Relaxed point defects in W8Cr (I4/mmm)

Each is one defect in a periodic cell, named by the atoms that it adds and removes. Nearby atoms may have rearranged, and its site needn't be the most stable one. Unless it was free, the lattice is the bulk crystal's, which may come from another functional.

Rh in place of one W atom (Cr6RhW47, net moment 1.7 μB), relaxed in r2SCAN:
54
Lattice="0 -9.4136 0 9.4136 0 0 0 0 9.4291" pbc="T T T"
Cr 0.008 -9.408 0.002
W 3.127 -9.394 0.002
W 6.292 -9.405 0.002
W 0.021 -6.289 0.002
Rh 3.167 -6.248 0.002
W 6.213 -6.24 0.002
W 3.176 -3.203 0.002
W 6.256 -3.16 0.002
W 0.01 -3.123 0.002
W 1.537 -7.878 1.582
W 7.877 -7.869 1.571
W 4.725 -7.834 1.585
W 1.581 -4.691 1.585
Cr 4.742 -4.673 1.615
W 7.831 -4.706 1.572
W 4.71 -1.584 1.572
W 1.547 -1.539 1.571
W 7.878 -1.538 1.571
W 3.124 -9.408 3.14
W 0.007 -6.292 3.14
W 6.249 -6.253 3.143
W 3.166 -6.25 3.119
W 3.163 -3.166 3.143
W 6.253 -3.163 3.148
W 0 -3.117 3.146
Cr 0.001 -0.001 3.147
W 6.298 -0.002 3.146
W 1.545 -7.87 4.716
W 7.876 -7.868 4.716
W 4.708 -7.824 4.716
W 1.592 -4.707 4.716
Cr 4.713 -4.703 4.716
W 7.835 -4.706 4.716
W 4.709 -1.581 4.716
W 1.547 -1.539 4.716
W 7.878 -1.537 4.716
W 3.124 -9.408 6.292
W 0.007 -6.292 6.292
W 6.249 -6.253 6.289
W 3.166 -6.25 6.314
W 3.163 -3.166 6.289
W 6.253 -3.163 6.285
W 0 -3.117 6.287
Cr 0.001 -0.001 6.285
W 6.298 -0.002 6.287
W 4.725 -7.834 7.848
W 1.581 -4.691 7.848
Cr 4.742 -4.673 7.818
W 1.537 -7.878 7.851
W 7.877 -7.869 7.862
W 7.831 -4.706 7.86
W 4.71 -1.584 7.86
W 1.547 -1.539 7.862
W 7.878 -1.538 7.862

Rh in place of one Cr atom (Cr5RhW48, net moment 0.6 μB), relaxed in r2SCAN:
54
Lattice="0 -9.4136 0 9.4136 0 0 0 0 9.4291" pbc="T T T"
W 0 -6.307 0
W 3.165 -6.249 0
W 6.249 -6.249 0
W 3.165 -3.165 0
W 6.249 -3.165 0
W 0 -3.106 0
Rh 0 0 0
W 3.106 0 0
W 6.307 0 0
W 1.568 -7.846 1.604
W 4.707 -7.826 1.572
W 7.846 -7.846 1.604
W 1.587 -4.707 1.572
Cr 4.707 -4.707 1.569
W 7.826 -4.707 1.572
W 1.568 -1.568 1.604
W 4.707 -1.587 1.572
W 7.846 -1.568 1.604
W 0 -6.293 3.144
W 3.17 -6.244 3.146
W 6.244 -6.244 3.146
W 3.17 -3.17 3.146
W 6.244 -3.17 3.146
W 0 -3.121 3.144
Cr 0 0 3.134
W 3.121 0 3.144
W 6.293 0 3.144
W 1.543 -7.871 4.715
W 7.871 -7.871 4.715
W 4.707 -7.828 4.715
W 1.585 -4.707 4.715
Cr 4.707 -4.707 4.715
W 7.828 -4.707 4.715
W 4.707 -1.585 4.715
W 1.543 -1.543 4.715
W 7.871 -1.543 4.715
W 0 -6.293 6.285
W 3.17 -6.244 6.283
W 6.244 -6.244 6.283
W 3.17 -3.17 6.283
W 6.244 -3.17 6.283
W 0 -3.121 6.285
Cr 0 0 6.295
W 3.121 0 6.285
W 6.293 0 6.285
W 1.568 -7.846 7.826
W 7.846 -7.846 7.826
W 1.568 -1.568 7.826
W 7.846 -1.568 7.826
W 4.707 -7.826 7.857
W 1.587 -4.707 7.857
Cr 4.707 -4.707 7.86
W 7.826 -4.707 7.857
W 4.707 -1.587 7.857
